Relaxed structures from a DFT study of these cases:
- bulk polar (Pca21) Hf0.5Zr0.5O2; ordered alloy, stress-free
- bulk bcc W; stress-free
- a shorted capacitor of polar (Pca21) Hf0.5Zr0.5O2 (001) between W(110) electrodes; 8 cation planes thick, ordered alloy, bcc W strained to fit the film, abrupt single-domain model

They can include metastable forms, forms that only their symmetry keeps from distorting, and reference structures, such as a clean host or a free molecule. Many lattices were held, and may come from another functional. Learned potentials proposed many of the starting structures, and made any amorphous part.

A periodic stack of film and electrode (24 Hf, 90 O, 55 W and 24 Zr atoms), relaxed in r2SCAN+rVV10 with its third lattice vector free:
193
Lattice="5.2453 0 0 0.0046 15.1053 0 0.061 5.8635 31.5064" pbc="T T T"
Hf 5.154 10.041 0.019
O 0.838 6.602 0.595
O 3.453 11.031 0.626
O 3.436 0.964 0.664
O 0.819 1.542 0.768
O 3.532 6.013 0.794
O 0.895 11.6 0.827
O 1.459 8.98 1.056
O 4.06 13.629 1.122
O 1.42 14.096 1.138
O 4.052 3.544 1.159
O 1.41 4.036 1.155
O 4.09 8.644 1.165
Hf 0.2 2.622 2.431
Hf 0.196 7.595 2.375
Zr 2.774 10.045 2.391
Hf 0.196 12.728 2.434
Zr 2.809 15.077 2.398
Zr 2.825 4.928 2.452
O 1.941 6.638 3.148
O 4.564 0.974 3.22
O 1.944 1.628 3.217
O 4.54 11.054 3.175
O 1.917 11.681 3.243
O 4.573 6.001 3.251
O 1.184 8.991 3.629
O 3.885 3.613 3.724
O 1.237 3.98 3.719
O 3.827 8.687 3.67
O 3.862 13.71 3.691
O 1.228 14.063 3.704
Zr 2.503 7.644 4.923
Hf 5.109 10.01 4.915
Zr 2.495 2.61 4.986
Hf 5.12 4.96 4.984
Zr 2.496 12.698 4.971
Hf 5.111 15.045 4.962
O 3.372 5.966 5.714
O 0.754 6.628 5.729
O 3.385 11.011 5.704
O 0.743 11.664 5.742
O 3.38 16.038 5.736
O 0.742 1.595 5.756
O 4.094 8.648 6.208
O 1.451 9.011 6.191
O 4.085 13.683 6.247
O 1.439 14.051 6.249
O 4.081 3.607 6.26
O 1.438 3.973 6.255
Hf 0.2 2.624 7.512
Zr 2.821 4.981 7.503
Hf 0.203 7.667 7.468
Zr 2.819 10.017 7.467
Hf 0.204 12.697 7.493
Zr 2.822 15.046 7.511
O 1.944 6.669 8.235
O 1.944 11.702 8.247
O 1.942 1.628 8.261
O 4.576 6.003 8.268
O 4.568 11.037 8.259
O 4.569 16.07 8.295
O 3.876 8.66 8.745
O 1.233 9.027 8.745
O 3.876 3.623 8.787
O 1.237 3.986 8.785
O 3.878 13.689 8.789
O 1.234 14.058 8.792
Zr 2.501 2.613 10.045
Hf 5.12 4.966 10.028
Zr 2.506 7.657 10.008
Hf 5.119 10.012 10.005
Zr 2.489 12.692 10.038
Hf 5.112 15.034 10.046
O 3.383 5.978 10.789
O 0.755 6.629 10.796
O 3.373 11.008 10.765
O 0.744 11.666 10.822
O 3.379 16.037 10.813
O 0.745 16.695 10.823
O 4.091 3.611 11.315
O 1.444 3.972 11.311
O 4.089 8.656 11.277
O 1.446 9.008 11.278
O 4.077 13.682 11.335
O 1.434 14.046 11.336
Hf 0.198 7.672 12.532
Zr 2.809 10.031 12.542
Hf 0.21 2.619 12.582
Zr 2.836 4.969 12.562
Hf 0.203 12.711 12.587
Zr 2.821 15.041 12.595
O 1.911 6.638 13.339
O 1.948 16.741 13.324
O 4.556 6.03 13.386
O 4.547 11.047 13.353
O 1.922 11.699 13.353
O 4.539 16.095 13.442
O 3.929 3.617 13.837
O 1.278 4.009 13.836
O 3.887 8.638 13.794
O 1.247 9.044 13.803
O 3.887 13.662 13.885
O 1.235 14.09 13.893
Hf 5.123 4.965 15.111
Zr 2.433 7.671 15.089
Hf 5.035 9.968 15.08
Zr 2.501 17.744 15.122
Zr 2.372 12.73 15.177
Hf 4.99 14.983 15.193
O 3.669 11.296 16.036
O 1.102 16.368 15.964
O 1.167 6.281 16.127
O 3.772 6.329 16.06
O 1.056 11.324 16.05
O 3.717 16.379 16.163
O 1.234 3.804 16.323
O 3.86 3.837 16.31
O 1.122 8.798 16.275
O 3.733 8.854 16.275
O 1.036 13.832 16.42
O 3.65 13.889 16.397
Hf 2.561 5.113 17.384
Hf 2.385 10.103 17.425
Hf 2.296 15.262 17.415
Zr 5.027 7.57 17.472
Zr 4.928 12.389 17.481
Zr 5.19 17.6 17.491
W 1.25 7.635 19.845
W 3.614 9.017 19.834
W 0.718 10.42 19.792
W 3.078 11.786 19.817
W 5.059 15.844 19.824
W 2.09 17.272 19.758
W 1.52 4.941 19.9
W 3.992 6.294 19.858
W 4.389 18.695 19.911
W 0.3 13.139 19.999
W 2.732 14.485 19.988
W 4.984 8.355 22.04
W 2.124 9.723 22.024
W 0.683 17.949 22.048
W 3.057 4.218 22.077
W 0.206 5.616 22.074
W 2.581 6.976 22.059
W 4.518 11.08 22.064
W 1.669 12.447 22.097
W 4.042 13.835 22.107
W 1.182 15.243 22.09
W 3.551 16.602 22.058
W 3.549 9.026 24.245
W 0.695 10.399 24.249
W 1.637 4.904 24.275
W 4.026 6.284 24.277
W 1.166 7.662 24.257
W 3.08 11.764 24.276
W 0.229 13.141 24.3
W 2.608 14.522 24.281
W 4.989 15.906 24.273
W 2.124 17.282 24.287
W 4.509 18.651 24.279
W 2.121 9.705 26.449
W 0.198 5.597 26.52
W 2.576 6.953 26.461
W 4.993 8.343 26.451
W 4.49 11.087 26.488
W 1.64 12.469 26.499
W 4.025 13.803 26.521
W 1.164 15.189 26.484
W 3.544 16.568 26.48
W 0.694 17.984 26.518
W 3.073 19.341 26.516
W 3.508 8.932 28.54
W 0.751 10.432 28.55
W 3.98 6.37 28.62
W 5.05 15.911 28.612
W 2.223 17.224 28.558
W 1.072 7.642 28.729
W 3.089 11.687 28.749
W 2.552 14.387 28.706
W 1.635 20.105 28.718
W 0.12 13.002 28.761
W 4.517 18.533 28.771
O 1.471 15.847 29.971
O 4.291 14.585 30.081
O 3.451 20.09 30.105
O 0.77 9.207 30.253
O 3.382 10.121 30.276
O 0.664 19.243 30.347
Zr 2.505 8.475 31.381
Hf 5.14 10.791 31.382
Zr 2.661 13.404 31.443
Zr 2.53 18.542 31.371
Hf 5.17 20.93 31.421

A periodic stack of film and electrode (24 Hf, 90 O, 55 W and 24 Zr atoms), relaxed in r2SCAN+rVV10 with its third lattice vector free:
193
Lattice="5.2453 0 0 0.0046 15.1053 0 -0.5424 -1.1365 31.4756" pbc="T T T"
Zr 2.57 12.422 0.02
Hf 5.183 14.927 0.042
O 3.469 10.712 0.554
O 0.813 11.492 0.619
O 3.474 0.713 0.677
O 0.89 1.419 0.734
O 3.59 5.749 0.727
O 0.928 6.392 0.726
O 4.173 3.344 1.098
O 4.163 8.369 1.104
O 1.511 8.831 1.086
O 4.126 13.416 1.1
O 1.469 13.893 1.109
O 1.522 3.815 1.152
Hf 0.295 7.439 2.443
Zr 2.906 9.786 2.428
Hf 0.27 12.499 2.433
Hf 0.289 2.434 2.477
Zr 2.929 4.786 2.469
Zr 2.885 14.852 2.46
O 4.668 0.724 3.148
O 4.67 10.787 3.102
O 2.049 11.52 3.065
O 2.038 1.447 3.164
O 4.693 5.767 3.192
O 2.059 6.486 3.154
O 3.979 3.394 3.688
O 1.337 3.803 3.707
O 3.978 8.428 3.673
O 1.334 8.835 3.666
O 3.97 13.462 3.667
O 1.322 13.858 3.676
Zr 2.569 2.422 5
Hf -0.046 4.763 4.997
Zr 2.575 7.452 4.991
Hf -0.057 9.788 4.957
Zr 2.568 12.478 4.964
Hf -0.054 14.831 4.971
O 3.422 0.685 5.627
O 3.428 5.728 5.645
O 3.422 10.753 5.603
O 0.79 11.504 5.62
O 0.791 1.434 5.66
O 0.805 6.472 5.673
O 4.138 3.384 6.23
O 1.494 3.799 6.236
O 4.142 8.421 6.221
O 1.491 8.842 6.217
O 4.136 13.446 6.208
O 1.495 13.862 6.207
Zr 2.901 -0.268 7.499
Hf 0.283 2.432 7.507
Zr 2.906 4.781 7.519
Hf 0.291 7.474 7.508
Zr 2.911 9.805 7.506
Hf 0.284 12.498 7.485
O 2.058 1.471 8.136
O 2.061 11.543 8.118
O 4.68 0.711 8.16
O 4.691 5.755 8.17
O 2.06 6.515 8.154
O 4.688 10.78 8.156
O 3.986 13.455 8.739
O 1.339 13.874 8.738
O 3.986 3.395 8.753
O 1.339 3.811 8.755
O 3.99 8.426 8.759
O 1.347 8.852 8.764
Hf -0.062 -0.28 10.009
Zr 2.566 2.425 10.024
Hf -0.056 4.771 10.025
Zr 2.565 7.468 10.048
Hf -0.062 9.79 10.032
Zr 2.566 12.485 10.021
O 3.407 0.679 10.645
O 3.404 5.717 10.647
O 3.404 10.741 10.645
O 0.775 1.453 10.658
O 0.78 6.498 10.685
O 0.774 11.528 10.65
O 4.123 3.389 11.275
O 1.484 3.81 11.27
O 4.126 8.414 11.298
O 1.477 8.853 11.31
O 4.128 13.449 11.265
O 1.481 13.876 11.264
Zr 2.906 -0.275 12.533
Hf 0.282 2.433 12.514
Zr 2.906 4.784 12.549
Hf 0.287 12.49 12.527
Hf 0.299 7.475 12.565
Zr 2.923 9.814 12.574
O 2.058 1.479 13.129
O 4.726 5.707 13.142
O 2.094 6.549 13.144
O 4.733 10.733 13.144
O 2.094 11.586 13.103
O 4.693 0.698 13.159
O 4.001 3.366 13.808
O 1.354 3.804 13.784
O 4.024 8.4 13.836
O 3.995 13.439 13.789
O 1.345 13.89 13.795
O 1.378 8.865 13.873
Hf -0.09 -0.274 15.036
Zr 2.553 2.366 15.028
Hf -0.066 4.728 15.019
Zr 2.53 12.532 15.049
Zr 2.566 7.479 15.095
Hf -0.067 9.801 15.084
O 3.366 10.745 15.514
O 3.349 0.617 15.585
O 3.415 5.699 15.558
O 0.766 6.506 15.595
O 0.76 11.561 15.562
O 0.738 1.443 15.682
O 1.459 3.705 16.306
O 4.097 13.423 16.342
O 4.06 3.416 16.382
O 4.059 8.498 16.379
O 1.388 13.942 16.365
O 1.419 8.787 16.515
Hf 0.24 2.459 17.534
Zr 2.818 4.763 17.533
Hf 0.141 7.34 17.5
Zr 2.878 9.97 17.514
Hf 0.295 12.522 17.531
Zr 2.943 -0.44 17.62
O 2.25 11.9 17.827
O 4.871 10.639 17.867
O 4.228 1.016 18.047
O 0.885 5.503 17.954
O 3.468 6.639 17.985
O 1.593 1.085 18.424
W -0.217 10.626 19.935
W 2.261 12.117 19.932
W 0.858 5.179 19.955
W 3.334 6.62 20.006
W 1.662 -0.284 20.118
W 4.188 1.094 20.104
W 1.461 2.478 20.101
W 3.781 3.833 20.138
W 4.584 13.454 20.12
W 2.724 9.324 20.246
W 0.396 7.978 20.268
W 0.832 12.739 22.239
W 0.362 0.418 22.289
W 2.751 1.771 22.298
W -0.081 3.157 22.278
W 2.293 4.535 22.262
W 4.674 5.88 22.297
W 1.808 7.222 22.305
W 4.182 8.649 22.314
W 1.316 10.065 22.296
W 3.697 11.403 22.263
W 3.204 14.129 22.272
W 1.788 -0.286 24.482
W 4.176 1.096 24.509
W 1.321 2.471 24.495
W 3.7 3.832 24.489
W 0.843 5.2 24.485
W 3.241 6.581 24.485
W 0.38 7.959 24.495
W 2.748 9.329 24.484
W -0.109 10.709 24.477
W 2.282 12.081 24.475
W 4.666 13.455 24.473
W 3.236 -0.962 26.683
W 0.37 0.426 26.714
W 2.751 1.767 26.718
W -0.119 3.143 26.716
W 2.281 4.522 26.693
W 4.664 5.893 26.681
W 1.793 7.274 26.686
W 4.175 8.659 26.709
W 1.337 10.016 26.711
W 3.73 11.37 26.675
W 0.864 12.755 26.663
W 2.347 12.036 28.829
W 4.708 13.443 28.781
W 1.87 -0.327 28.857
W 4.201 1.087 28.933
W 1.243 2.51 28.909
W 3.586 3.876 28.855
W 0.744 5.243 28.862
W 3.282 6.594 28.861
W 0.424 7.937 28.859
W 2.793 9.305 28.907
W -0.055 10.696 28.882
Zr 2.083 6.216 31.447
Hf 4.688 8.646 31.445
Zr 2.035 1.276 31.451
Hf -0.509 3.628 31.462
